Relaxed structures from a DFT study of W on Mo's site beside an adatom of H in free-standing monolayer 2H-MoSe2

They can include metastable forms and reference structures, such as a clean host or a free molecule. Learned potentials proposed many of the starting structures, and made any amorphous part.

A slab (HMo35Se72W, charge -2, net moment 1 μB), relaxed in r2SCAN+rVV10:
109
Lattice="19.822 0 0 -9.911 17.1663 0 0 0 19" pbc="T T F"
Se 6.599 7.623 7.249
Se 9.914 7.623 7.241
Se 13.229 7.623 7.249
Se 8.238 10.476 7.217
Se 11.589 10.476 7.217
Se 0.003 1.893 7.287
Se 3.305 1.904 7.273
Se 6.606 1.899 7.272
Se 9.914 1.898 7.267
Se 13.222 1.899 7.272
Se 16.523 1.904 7.273
Se -1.646 4.761 7.274
Se 1.652 4.761 7.274
Se 4.954 4.763 7.265
Se 8.259 4.762 7.256
Se 11.569 4.762 7.256
Se 14.874 4.763 7.265
Se -3.296 7.628 7.268
Se 0.003 7.626 7.274
Se 3.302 7.628 7.268
Se -4.953 10.495 7.269
Se -1.648 10.492 7.277
Se 1.654 10.492 7.277
Se 4.958 10.496 7.269
Se 0.003 13.348 7.282
Se -6.631 13.363 7.302
Se -3.317 13.351 7.287
Se 3.322 13.351 7.287
Se 6.637 13.363 7.303
Se 9.914 13.37 7.29
Se -8.268 16.193 7.311
Se -4.964 16.205 7.282
Se -1.653 16.206 7.277
Se 1.658 16.206 7.277
Se 4.97 16.205 7.283
Se 8.274 16.193 7.312
Mo 9.914 11.41 8.815
Mo 3.309 0.013 8.936
Mo 16.519 0.013 8.937
Mo 1.662 2.859 8.935
Mo 4.956 2.862 8.925
Mo 8.263 2.859 8.917
Mo 11.564 2.859 8.918
Mo 14.872 2.862 8.925
Mo 18.166 2.859 8.935
Mo -3.301 5.719 8.923
Mo 0.003 5.72 8.928
Mo 3.306 5.719 8.923
Mo 6.609 5.723 8.911
Mo 9.914 5.719 8.902
Mo 13.219 5.723 8.912
Mo -4.954 8.58 8.915
Mo -1.648 8.582 8.928
Mo 1.653 8.582 8.928
Mo 4.96 8.58 8.915
Mo 8.256 8.58 8.89
Mo 11.571 8.579 8.89
Mo -3.303 11.437 8.932
Mo 0.003 11.439 8.934
Mo 3.308 11.437 8.932
Mo 6.624 11.431 8.919
Mo 13.204 11.43 8.919
Mo -4.964 14.308 8.945
Mo -1.654 14.302 8.934
Mo 1.659 14.302 8.934
Mo 4.969 14.308 8.946
Mo -3.305 17.161 8.93
Mo 0.003 17.162 8.927
Mo 3.311 17.16 8.931
W 0.003 0.005 8.961
Mo 8.303 14.299 8.999
Mo 11.525 14.3 8.998
Se 9.914 7.634 10.543
Se 8.302 10.499 10.544
Se 11.526 10.499 10.544
Se 0.003 1.92 10.6
Se 3.314 1.918 10.593
Se 6.612 1.91 10.576
Se 9.914 1.909 10.575
Se 13.215 1.91 10.576
Se 16.513 1.918 10.594
Se -1.651 4.771 10.583
Se 1.657 4.771 10.582
Se 4.964 4.772 10.574
Se 8.266 4.773 10.564
Se 11.562 4.773 10.564
Se 14.863 4.772 10.575
Se -3.307 7.628 10.575
Se 0.003 7.626 10.582
Se 3.313 7.628 10.575
Se 6.62 7.635 10.563
Se 13.208 7.635 10.563
Se -4.967 10.481 10.575
Se -1.65 10.485 10.588
Se 1.656 10.485 10.588
Se 4.973 10.481 10.575
Se -6.603 13.328 10.601
Se -3.306 13.345 10.589
Se 0.003 13.348 10.587
Se 3.312 13.345 10.589
Se 6.608 13.328 10.602
Se -8.252 16.234 10.619
Se -4.956 16.217 10.594
Se -1.649 16.212 10.584
Se 1.655 16.212 10.585
Se 4.961 16.217 10.595
Se 8.257 16.234 10.619
Se 9.915 13.474 10.808
H 9.922 14.757 11.783

A slab (HMo35Se72W, charge -2, net moment 3 μB), relaxed in r2SCAN+rVV10:
109
Lattice="19.822 0 0 -9.911 17.1663 0 0 0 19" pbc="T T F"
Se 8.235 10.471 7.239
Se 11.587 10.471 7.239
Se 0 1.892 7.281
Se 3.303 1.902 7.278
Se 6.607 1.897 7.271
Se 9.911 1.897 7.27
Se 13.216 1.897 7.271
Se 16.519 1.902 7.278
Se -1.65 4.759 7.273
Se 1.651 4.759 7.274
Se 4.952 4.761 7.267
Se 8.257 4.758 7.26
Se 11.566 4.758 7.26
Se 14.871 4.761 7.267
Se -3.3 7.626 7.271
Se 0 7.625 7.277
Se 3.301 7.626 7.271
Se 6.596 7.618 7.259
Se 9.911 7.62 7.253
Se 13.226 7.618 7.259
Se -4.956 10.494 7.282
Se -1.652 10.489 7.281
Se 1.653 10.489 7.281
Se 4.956 10.494 7.282
Se 0 13.347 7.282
Se 9.911 13.348 7.335
Se -6.624 13.359 7.307
Se -3.311 13.351 7.291
Se 3.312 13.351 7.291
Se 6.624 13.359 7.307
Se -8.264 16.195 7.308
Se -4.959 16.205 7.286
Se -1.653 16.205 7.279
Se 1.654 16.205 7.279
Se 4.96 16.205 7.286
Se 8.264 16.195 7.307
Mo 3.311 0.005 8.939
Mo 16.512 0.005 8.939
Mo -1.65 2.856 8.931
Mo 1.65 2.856 8.931
Mo 4.961 2.859 8.924
Mo 8.258 2.856 8.919
Mo 11.564 2.856 8.919
Mo 14.862 2.859 8.924
Mo -3.303 5.718 8.923
Mo 0 5.714 8.926
Mo 3.304 5.718 8.923
Mo 6.607 5.715 8.915
Mo 9.911 5.714 8.908
Mo 13.216 5.715 8.915
Mo -4.953 8.576 8.922
Mo -1.654 8.578 8.929
Mo 1.655 8.578 8.929
Mo 4.954 8.576 8.922
Mo 8.254 8.569 8.904
Mo 11.569 8.569 8.904
Mo -3.304 11.438 8.936
Mo 0 11.441 8.935
Mo 3.304 11.438 8.936
Mo 6.613 11.442 8.937
Mo 9.911 11.371 8.861
Mo 13.209 11.442 8.937
Mo -4.963 14.305 8.948
Mo -1.649 14.302 8.936
Mo 1.649 14.302 8.936
Mo 4.964 14.305 8.948
Mo -3.303 17.163 8.932
Mo 0 17.16 8.928
Mo 3.303 17.163 8.932
W 0 0.003 8.952
Mo -8.258 14.306 8.99
Mo 8.259 14.306 8.99
Se 0 1.914 10.596
Se 3.312 1.918 10.585
Se 6.612 1.909 10.578
Se 9.911 1.907 10.574
Se 13.211 1.909 10.578
Se 16.511 1.918 10.585
Se -1.654 4.767 10.579
Se 1.654 4.767 10.579
Se 4.96 4.768 10.573
Se 8.262 4.766 10.566
Se 11.561 4.766 10.566
Se 14.863 4.768 10.573
Se -3.306 7.622 10.578
Se 0 7.623 10.579
Se 3.306 7.622 10.578
Se 6.611 7.621 10.568
Se 9.911 7.621 10.555
Se 13.211 7.621 10.568
Se -4.959 10.478 10.583
Se -1.651 10.482 10.586
Se 1.652 10.482 10.586
Se 4.959 10.478 10.583
Se 8.272 10.473 10.563
Se 11.551 10.472 10.564
Se -6.594 13.334 10.611
Se -3.3 13.346 10.59
Se 0 13.347 10.589
Se 3.3 13.346 10.59
Se 6.594 13.334 10.611
Se -8.245 16.239 10.607
Se -4.95 16.218 10.594
Se -1.65 16.212 10.585
Se 1.65 16.212 10.585
Se 4.95 16.218 10.594
Se 8.245 16.239 10.607
Se 9.911 13.43 10.753
H 9.911 14.606 11.761

A slab (HMo35Se72W, charge -2, net moment 1 μB), relaxed in r2SCAN+rVV10:
109
Lattice="19.822 0 0 -9.911 17.1663 0 0 0 19" pbc="T T F"
Se 13.211 1.907 7.241
Se 16.515 1.931 7.214
Se 14.866 4.777 7.249
Se 1.641 16.206 7.246
Se 4.936 16.198 7.216
Se -0.003 1.876 7.301
Se 3.296 1.904 7.276
Se 6.599 1.905 7.268
Se 9.904 1.905 7.253
Se -1.646 4.76 7.267
Se 1.645 4.754 7.281
Se 4.948 4.767 7.274
Se 8.254 4.77 7.264
Se 11.559 4.773 7.254
Se -3.302 7.631 7.265
Se 0 7.624 7.275
Se 3.302 7.629 7.278
Se 6.603 7.635 7.274
Se 9.907 7.635 7.269
Se 13.214 7.634 7.264
Se -4.96 10.493 7.272
Se -1.652 10.488 7.27
Se 1.653 10.488 7.274
Se 4.962 10.5 7.282
Se 8.257 10.501 7.279
Se 11.561 10.496 7.272
Se -0.003 13.345 7.264
Se 3.31 13.347 7.267
Se -6.62 13.357 7.284
Se -3.312 13.351 7.272
Se 6.63 13.366 7.301
Se 9.899 13.365 7.305
Se -8.286 16.213 7.309
Se -4.966 16.209 7.272
Se -1.658 16.209 7.263
Se 8.277 16.198 7.283
Mo 16.496 0.018 8.818
Mo 3.311 0.003 8.932
Mo 1.656 2.851 8.941
Mo 4.951 2.859 8.927
Mo 8.259 2.859 8.915
Mo 11.56 2.862 8.901
Mo 14.869 2.864 8.89
Mo 18.145 2.851 8.918
Mo -0.004 5.718 8.929
Mo 3.298 5.719 8.931
Mo 6.606 5.723 8.924
Mo 9.911 5.721 8.915
Mo 13.215 5.72 8.91
Mo 16.517 5.718 8.914
Mo -4.956 8.581 8.92
Mo -1.653 8.581 8.925
Mo 1.648 8.583 8.931
Mo 4.954 8.587 8.931
Mo 8.257 8.586 8.928
Mo 11.565 8.584 8.922
Mo -3.303 11.442 8.925
Mo -0.001 11.442 8.924
Mo 3.302 11.445 8.929
Mo 6.612 11.447 8.942
Mo 9.916 11.437 8.933
Mo 13.213 11.443 8.932
Mo -4.959 14.306 8.931
Mo -1.653 14.303 8.919
Mo 1.65 14.307 8.912
Mo 4.951 14.324 8.917
Mo -3.307 17.161 8.921
Mo 0.001 17.164 8.909
Mo 3.3 17.158 8.888
Mo 8.282 14.337 8.994
Mo 11.562 14.297 8.959
W 9.881 17.133 8.993
Se 13.219 1.901 10.541
Se 16.506 1.867 10.55
Se 4.985 16.241 10.544
Se -0.018 1.916 10.597
Se 3.31 1.905 10.593
Se 6.611 1.905 10.573
Se 9.917 1.905 10.562
Se -1.665 4.756 10.574
Se 1.646 4.765 10.587
Se 4.955 4.767 10.58
Se 8.263 4.765 10.571
Se 11.564 4.762 10.564
Se 14.866 4.754 10.562
Se -3.307 7.622 10.573
Se -0.006 7.626 10.584
Se 3.301 7.629 10.584
Se 6.606 7.629 10.581
Se 9.913 7.624 10.574
Se 13.216 7.621 10.572
Se -4.954 10.484 10.579
Se -1.652 10.489 10.579
Se 1.648 10.493 10.584
Se 4.952 10.494 10.588
Se 8.263 10.488 10.592
Se 11.567 10.482 10.588
Se -6.597 13.344 10.597
Se 9.924 13.334 10.618
Se -3.301 13.351 10.578
Se 0.002 13.354 10.572
Se 3.304 13.366 10.572
Se 6.588 13.361 10.597
Se -8.244 16.208 10.614
Se -4.95 16.211 10.587
Se -1.646 16.213 10.57
Se 1.661 16.217 10.561
Se 8.368 16.147 10.802
H 9.476 15.486 11.786

A slab (HMo35Se72W, net moment 1 μB), relaxed in r2SCAN+rVV10:
109
Lattice="19.822 0 0 -9.911 17.1663 0 0 0 19" pbc="T T F"
Se -0.015 1.909 7.849
Se 3.291 1.909 7.843
Se 6.604 1.906 7.843
Se 9.916 1.906 7.842
Se 13.231 1.906 7.844
Se 16.534 1.912 7.849
Se -1.651 4.848 7.793
Se 1.642 4.774 7.845
Se 4.949 4.763 7.845
Se 8.26 4.76 7.842
Se 11.571 4.762 7.844
Se 14.878 4.776 7.844
Se 3.3 7.627 7.842
Se 6.605 7.616 7.843
Se 9.913 7.616 7.843
Se 13.219 7.628 7.841
Se -3.307 7.656 7.844
Se 0.003 7.655 7.844
Se -4.957 10.502 7.841
Se -1.653 10.508 7.841
Se 1.652 10.501 7.841
Se 4.951 10.475 7.842
Se 8.259 10.468 7.842
Se 11.568 10.475 7.842
Se 6.6 13.317 7.841
Se 9.918 13.314 7.84
Se -6.614 13.353 7.843
Se -3.307 13.362 7.843
Se 0.001 13.361 7.842
Se 3.307 13.35 7.843
Se 8.259 16.118 7.804
Se -8.274 16.208 7.834
Se -4.966 16.218 7.845
Se -1.653 16.218 7.843
Se 1.66 16.215 7.845
Se 4.963 16.202 7.831
Mo 3.285 0.001 9.5
Mo 6.603 0.002 9.5
Mo 9.915 0.002 9.5
H 18.155 0.821 9.5
Mo 1.65 2.869 9.5
Mo 4.95 2.855 9.5
Mo 8.26 2.856 9.5
Mo 11.571 2.854 9.5
Mo 14.873 2.872 9.5
Mo -1.651 3.035 9.5
Mo -3.292 5.749 9.5
Mo -0.011 5.749 9.5
Mo 3.296 5.722 9.5
Mo 6.606 5.711 9.5
Mo 9.913 5.711 9.5
Mo 13.223 5.723 9.5
Mo -4.96 8.598 9.5
Mo -1.652 8.607 9.5
Mo 1.656 8.597 9.5
Mo 4.953 8.572 9.5
Mo 8.259 8.566 9.5
Mo 11.565 8.572 9.5
Mo 3.306 11.443 9.5
Mo 6.604 11.418 9.5
Mo 9.914 11.417 9.5
Mo 13.211 11.445 9.5
Mo -3.306 11.456 9.5
Mo 0.001 11.456 9.5
Mo 8.261 14.248 9.5
Mo -4.963 14.31 9.5
Mo -1.653 14.313 9.5
Mo 1.656 14.308 9.5
Mo 4.961 14.298 9.5
Mo 11.552 14.297 9.5
Mo 6.629 17.096 9.5
W 9.88 17.104 9.5
Mo 3.323 17.161 9.499
Se -0.016 1.909 11.151
Se 3.291 1.909 11.158
Se 6.604 1.906 11.158
Se 9.916 1.906 11.157
Se 13.231 1.906 11.155
Se 16.533 1.912 11.15
Se -1.652 4.848 11.207
Se 1.642 4.774 11.155
Se 4.949 4.763 11.156
Se 8.26 4.76 11.158
Se 11.571 4.762 11.155
Se 14.877 4.776 11.155
Se 3.3 7.627 11.158
Se 6.605 7.616 11.157
Se 9.914 7.616 11.157
Se 13.219 7.628 11.158
Se -3.307 7.656 11.156
Se 0.003 7.656 11.157
Se -4.957 10.502 11.158
Se -1.653 10.509 11.159
Se 1.652 10.501 11.158
Se 4.951 10.476 11.158
Se 8.259 10.468 11.158
Se 11.568 10.475 11.158
Se 6.6 13.317 11.158
Se 9.918 13.314 11.16
Se -6.614 13.353 11.157
Se -3.307 13.362 11.157
Se 0.001 13.361 11.157
Se 3.307 13.35 11.157
Se 8.259 16.118 11.195
Se -8.274 16.208 11.166
Se -4.966 16.218 11.155
Se -1.652 16.218 11.157
Se 1.66 16.215 11.154
Se 4.963 16.202 11.168

A slab (HMo35Se72W, net moment 1 μB), relaxed in HSE06:
109
Lattice="19.6876 0 0 -9.8438 17.05 0 0 0 19" pbc="T T F"
Se 3.267 1.894 7.849
Se 6.559 1.892 7.849
Se 9.849 1.892 7.849
Se 8.204 4.726 7.849
Se -1.641 4.832 7.793
Se -3.286 7.61 7.85
Se 3.277 7.575 7.848
Se 6.56 7.562 7.85
Se 9.846 7.561 7.85
Se 13.129 7.575 7.848
Se -4.924 10.431 7.848
Se -1.641 10.439 7.847
Se 1.641 10.431 7.848
Se 4.916 10.401 7.849
Se 8.202 10.394 7.849
Se 11.49 10.401 7.849
Se 6.553 13.221 7.849
Se 9.852 13.219 7.848
Se -6.568 13.259 7.849
Se -3.285 13.272 7.85
Se 0.001 13.271 7.849
Se 3.283 13.258 7.85
Se 8.199 15.999 7.812
Se -8.212 16.09 7.836
Se 4.928 16.088 7.837
Se -0.024 1.897 7.862
Se 13.143 1.891 7.85
Se 16.428 1.895 7.864
Se 1.629 4.741 7.853
Se 4.914 4.729 7.852
Se 11.493 4.728 7.852
Se 14.778 4.742 7.853
Se 0.004 7.609 7.85
Se -4.933 16.107 7.853
Se -1.641 16.108 7.85
Se 1.65 16.105 7.853
Mo 3.262 0 9.5
Mo 6.558 0.001 9.5
Mo 9.848 0.001 9.5
H 18.027 0.795 9.5
Mo 1.64 2.848 9.5
Mo 4.915 2.833 9.5
Mo 8.204 2.835 9.5
Mo 11.494 2.832 9.5
Mo 14.771 2.849 9.5
Mo -1.642 3.041 9.5
Mo -3.27 5.718 9.5
Mo -0.011 5.717 9.5
Mo 3.272 5.684 9.5
Mo 6.561 5.671 9.5
Mo 9.846 5.67 9.5
Mo 13.134 5.684 9.5
Mo -4.928 8.541 9.5
Mo 1.646 8.541 9.5
Mo 4.919 8.511 9.5
Mo 8.203 8.505 9.5
Mo 11.487 8.511 9.5
Mo -1.641 8.552 9.5
Mo 6.558 11.337 9.5
Mo 9.847 11.336 9.5
Mo -3.284 11.38 9.5
Mo 0 11.379 9.5
Mo 3.283 11.365 9.5
Mo 13.122 11.366 9.5
Mo 8.204 14.142 9.5
Mo -4.93 14.211 9.5
Mo -1.642 14.216 9.5
Mo 1.645 14.209 9.5
Mo 4.925 14.197 9.5
Mo 11.477 14.195 9.5
Mo 3.303 17.043 9.5
Mo 6.58 16.97 9.5
W 9.817 16.974 9.5
Se -0.024 1.897 11.138
Se 13.143 1.891 11.15
Se 16.428 1.895 11.136
Se 1.629 4.741 11.147
Se 4.914 4.729 11.148
Se 11.493 4.728 11.148
Se 14.778 4.742 11.147
Se -3.286 7.61 11.15
Se 0.004 7.609 11.15
Se 9.846 7.561 11.15
Se -4.933 16.107 11.147
Se -1.641 16.108 11.15
Se 1.65 16.105 11.147
Se 3.267 1.894 11.151
Se 6.559 1.892 11.15
Se 9.849 1.892 11.151
Se 8.204 4.726 11.15
Se -1.641 4.832 11.207
Se 3.277 7.575 11.152
Se 6.56 7.562 11.15
Se 13.129 7.575 11.152
Se -4.924 10.431 11.152
Se -1.642 10.439 11.152
Se 1.641 10.431 11.152
Se 4.916 10.401 11.151
Se 8.202 10.393 11.151
Se 11.49 10.401 11.151
Se 6.553 13.221 11.151
Se 9.852 13.219 11.152
Se -6.567 13.259 11.15
Se -3.285 13.272 11.15
Se 0 13.271 11.151
Se 3.283 13.258 11.151
Se 8.199 15.999 11.188
Se -8.212 16.09 11.164
Se 4.928 16.088 11.163

A slab (HMo35Se72W, charge +1), relaxed in HSE06:
109
Lattice="19.6876 0 0 -9.8438 17.05 0 0 0 19" pbc="T T F"
Se 0.024 1.895 7.182
Se 3.302 1.891 7.176
Se 6.576 1.889 7.173
Se 9.851 1.889 7.177
Se 13.122 1.893 7.184
Se -1.618 4.738 7.184
Se 1.657 4.73 7.185
Se 4.936 4.732 7.173
Se 8.214 4.731 7.173
Se 11.492 4.732 7.185
Se 14.766 4.74 7.184
Se -3.269 7.565 7.186
Se 0.017 7.573 7.178
Se 3.296 7.571 7.173
Se 6.574 7.571 7.172
Se 9.853 7.571 7.173
Se 13.133 7.574 7.177
Se -4.91 10.411 7.174
Se -1.628 10.411 7.174
Se 1.654 10.412 7.174
Se 4.935 10.41 7.173
Se 8.214 10.409 7.173
Se 11.496 10.411 7.173
Se 3.293 13.249 7.178
Se 6.576 13.25 7.185
Se 9.857 13.245 7.176
Se -6.553 13.254 7.173
Se -3.27 13.254 7.174
Se 0.014 13.254 7.174
Se -8.193 16.097 7.181
Se -4.911 16.098 7.173
Se -1.627 16.097 7.174
Se 1.658 16.098 7.186
Se 4.932 16.083 7.184
Se 8.215 16.081 7.181
Se 16.414 1.89 7.258
Mo 3.3 0 8.828
Mo 1.67 2.832 8.837
Mo 4.939 2.839 8.826
Mo 8.213 2.838 8.826
Mo 11.483 2.832 8.837
Mo -3.27 5.668 8.84
Mo 0.016 5.687 8.837
Mo 3.299 5.68 8.828
Mo 6.575 5.678 8.824
Mo 9.85 5.68 8.828
Mo 13.133 5.689 8.837
Mo -4.914 8.519 8.829
Mo -1.624 8.519 8.829
Mo 1.657 8.519 8.826
Mo 4.935 8.518 8.824
Mo 8.214 8.517 8.824
Mo 11.493 8.519 8.826
Mo -6.55 11.359 8.824
Mo -3.269 11.358 8.824
Mo 0.013 11.359 8.825
Mo 3.295 11.356 8.826
Mo 6.575 11.353 8.828
Mo 9.855 11.353 8.826
Mo -8.194 14.192 8.828
Mo -4.912 14.203 8.824
Mo -1.627 14.202 8.824
Mo 1.654 14.197 8.829
Mo 4.927 14.193 8.837
Mo 8.226 14.188 8.837
W -9.837 17.046 8.838
Mo -3.269 17.043 8.824
Mo 0.009 17.046 8.829
Mo 3.3 17.047 8.839
Mo -1.57 2.872 8.853
Mo 14.711 2.873 8.852
Mo 6.571 16.973 8.853
Se 16.414 1.89 10.353
Se 0.05 1.888 10.503
Se 3.313 1.889 10.483
Se 6.576 1.887 10.476
Se 9.839 1.887 10.483
Se 13.097 1.887 10.501
Se 1.668 4.736 10.482
Se 4.94 4.732 10.478
Se 8.21 4.732 10.478
Se 11.482 4.737 10.482
Se -1.611 4.763 10.501
Se 14.758 4.764 10.501
Se -3.269 7.578 10.479
Se 0.02 7.585 10.483
Se 3.298 7.574 10.478
Se 6.575 7.571 10.475
Se 9.851 7.574 10.478
Se 13.129 7.586 10.483
Se -4.91 10.416 10.477
Se -1.628 10.416 10.477
Se 1.653 10.412 10.477
Se 4.934 10.407 10.478
Se 8.215 10.406 10.478
Se 11.497 10.412 10.476
Se 3.285 13.24 10.483
Se 6.576 13.238 10.482
Se 9.865 13.236 10.483
Se -6.549 13.252 10.476
Se -3.27 13.254 10.473
Se 0.009 13.253 10.477
Se -8.182 16.09 10.481
Se -4.907 16.095 10.477
Se -1.631 16.094 10.477
Se 1.647 16.092 10.479
Se 4.914 16.064 10.501
Se 8.234 16.063 10.503
H 16.409 1.893 11.828

A slab (HMo35Se72W, net moment 1 μB), relaxed in HSE06:
109
Lattice="19.6876 0 0 -9.8438 17.05 0 0 0 19" pbc="T T F"
Se -0.018 1.908 7.741
Se 3.277 1.895 7.709
Se 6.564 1.891 7.7
Se 9.852 1.893 7.71
Se 13.144 1.905 7.745
Se -1.646 4.709 7.742
Se 1.638 4.724 7.709
Se 4.921 4.728 7.694
Se 8.206 4.727 7.694
Se 11.489 4.724 7.709
Se 14.771 4.711 7.741
Se -3.281 7.558 7.707
Se -0.004 7.565 7.694
Se 3.279 7.565 7.685
Se 6.563 7.566 7.68
Se 9.848 7.565 7.685
Se 13.13 7.566 7.694
Se -4.918 10.41 7.686
Se -1.643 10.41 7.687
Se 1.635 10.409 7.678
Se 4.919 10.408 7.671
Se 8.207 10.407 7.671
Se 11.492 10.409 7.678
Se 3.269 13.25 7.674
Se 9.857 13.246 7.673
Se -6.559 13.259 7.685
Se -3.281 13.258 7.688
Se -0.003 13.259 7.686
Se 6.564 13.255 7.672
Se -8.199 16.109 7.701
Se -4.921 16.103 7.696
Se -1.64 16.102 7.696
Se 1.639 16.11 7.704
Se 4.891 16.091 7.676
Se 8.234 16.088 7.675
Se 16.404 1.89 7.794
Mo 3.284 5.68 9.346
Mo 6.564 5.679 9.339
Mo 9.842 5.679 9.346
Mo -4.922 8.523 9.345
Mo -1.639 8.523 9.345
Mo 1.642 8.521 9.334
Mo 4.923 8.518 9.327
Mo 8.204 8.518 9.327
Mo 11.485 8.521 9.334
Mo -6.56 11.361 9.332
Mo -3.281 11.362 9.336
Mo -0.001 11.361 9.332
Mo 3.278 11.356 9.323
Mo 6.563 11.355 9.318
Mo 9.848 11.354 9.323
Mo -4.921 14.204 9.34
Mo -1.642 14.203 9.34
Mo 1.639 14.199 9.337
Mo 4.91 14.188 9.321
Mo 8.219 14.184 9.323
Mo 11.486 14.195 9.337
Mo -3.281 17.044 9.348
Mo 6.562 16.975 9.299
W 0.012 0.002 9.369
Mo 13.113 0 9.369
Mo 1.648 2.841 9.373
Mo 4.926 2.839 9.351
Mo 8.203 2.838 9.351
Mo 11.483 2.84 9.373
Mo -1.632 2.851 9.434
Mo 14.752 2.853 9.435
Mo -3.281 5.684 9.381
Mo 0.009 5.687 9.361
Mo 13.118 5.689 9.361
Mo -6.552 17.047 9.354
Mo -0.006 17.043 9.354
Se 0.03 1.881 11.045
Se 3.298 1.889 11.009
Se 6.564 1.889 11
Se 9.832 1.887 11.008
Se 13.097 1.878 11.041
Se 1.656 4.744 11.011
Se 4.928 4.737 10.995
Se 8.2 4.737 10.995
Se 11.472 4.744 11.011
Se -1.612 4.787 11.039
Se 14.737 4.789 11.04
Se -3.281 7.596 11.007
Se 0.009 7.592 10.997
Se 3.287 7.582 10.985
Se 6.563 7.579 10.981
Se 9.84 7.581 10.985
Se 13.117 7.593 10.997
Se -4.923 10.421 10.988
Se -1.639 10.421 10.988
Se 1.644 10.417 10.98
Se 4.925 10.414 10.972
Se 8.201 10.413 10.972
Se 11.483 10.416 10.98
Se 3.281 13.242 10.979
Se 6.564 13.245 10.964
Se 9.846 13.238 10.98
Se -6.562 13.251 10.986
Se -3.281 13.254 10.989
Se 0 13.251 10.986
Se -8.186 16.082 11.005
Se -4.916 16.092 10.999
Se -1.645 16.091 10.999
Se 1.627 16.083 11.002
Se 4.903 16.062 10.989
Se 8.222 16.061 10.994
H 16.396 0.727 11.321
Se 16.405 2.233 11.329

A slab (HMo35Se72W, charge +1), relaxed in rev-vdW-DF2:
109
Lattice="19.8217 0 0 -9.9108 17.1661 0 0 0 19" pbc="T T F"
Se 3.305 1.913 7.741
Se 6.609 1.911 7.733
Se 9.913 1.911 7.742
Se 1.655 4.764 7.742
Se 4.957 4.77 7.732
Se 8.259 4.769 7.732
Se 11.561 4.766 7.743
Se -3.303 7.621 7.742
Se 0.003 7.626 7.735
Se 3.307 7.628 7.732
Se 6.608 7.629 7.73
Se 9.909 7.628 7.732
Se 13.213 7.627 7.735
Se -4.956 10.489 7.732
Se -1.65 10.489 7.732
Se 1.655 10.49 7.733
Se 4.959 10.491 7.737
Se 8.256 10.49 7.737
Se 11.561 10.49 7.732
Se -6.611 13.354 7.737
Se -3.303 13.353 7.732
Se 0.005 13.355 7.737
Se 3.311 13.355 7.749
Se 9.907 13.351 7.748
Se -8.261 16.217 7.75
Se -4.956 16.217 7.735
Se -1.65 16.216 7.735
Se -0.004 1.908 7.766
Se 13.218 1.908 7.768
Se 16.515 1.907 7.809
Se -1.65 4.759 7.758
Se 14.864 4.761 7.758
Se 6.61 13.357 7.757
Se 1.656 16.218 7.752
Se 4.967 16.223 7.801
Se 8.248 16.223 7.8
W 0.017 0.004 9.444
Mo 3.312 0.007 9.415
Mo 6.608 0.003 9.407
Mo 9.906 0.004 9.416
Mo 13.202 0.005 9.445
Mo 1.662 2.864 9.426
Mo 4.96 2.866 9.409
Mo 8.257 2.865 9.409
Mo 11.557 2.865 9.427
Mo -3.303 5.721 9.425
Mo 0.009 5.725 9.417
Mo 3.308 5.723 9.409
Mo 6.608 5.724 9.405
Mo 9.907 5.724 9.409
Mo 13.206 5.728 9.417
Mo -4.957 8.582 9.408
Mo -1.649 8.582 9.408
Mo 1.656 8.583 9.406
Mo 4.958 8.581 9.406
Mo 8.258 8.581 9.406
Mo 11.56 8.583 9.405
Mo -6.608 11.443 9.406
Mo -3.303 11.444 9.404
Mo 0.002 11.443 9.406
Mo 3.305 11.438 9.411
Mo 6.608 11.44 9.418
Mo 9.911 11.437 9.411
Mo -8.259 14.301 9.419
Mo -4.955 14.307 9.407
Mo -1.652 14.307 9.407
Mo 1.652 14.305 9.419
Mo 4.956 14.291 9.441
Mo 8.264 14.287 9.44
Mo 16.515 0.012 9.506
Mo -1.639 2.871 9.455
Mo 14.848 2.873 9.455
Se 0.029 1.915 11.12
Se 3.322 1.913 11.091
Se 6.609 1.91 11.082
Se 9.897 1.911 11.09
Se 13.186 1.916 11.12
Se -1.634 4.804 11.107
Se 1.666 4.778 11.091
Se 4.961 4.773 11.082
Se 8.255 4.772 11.082
Se 11.55 4.78 11.091
Se 14.848 4.806 11.108
Se -3.303 7.64 11.086
Se 0.007 7.639 11.083
Se 3.307 7.631 11.08
Se 6.608 7.628 11.08
Se 9.908 7.631 11.08
Se 13.209 7.64 11.084
Se -4.954 10.492 11.079
Se -1.651 10.492 11.079
Se 1.65 10.486 11.081
Se 4.954 10.48 11.085
Se 8.262 10.479 11.085
Se 11.566 10.485 11.081
Se -6.6 13.346 11.083
Se -0.006 13.347 11.083
Se 3.288 13.328 11.097
Se 6.61 13.327 11.11
Se 9.929 13.326 11.098
Se -3.303 13.351 11.078
Se -8.229 16.206 11.102
Se -4.948 16.213 11.083
Se -1.659 16.212 11.083
Se 1.624 16.207 11.101
Se 4.871 16.157 11.134
Se 8.337 16.161 11.13
Se 16.516 2.08 11.184
H 16.471 0.306 11.27
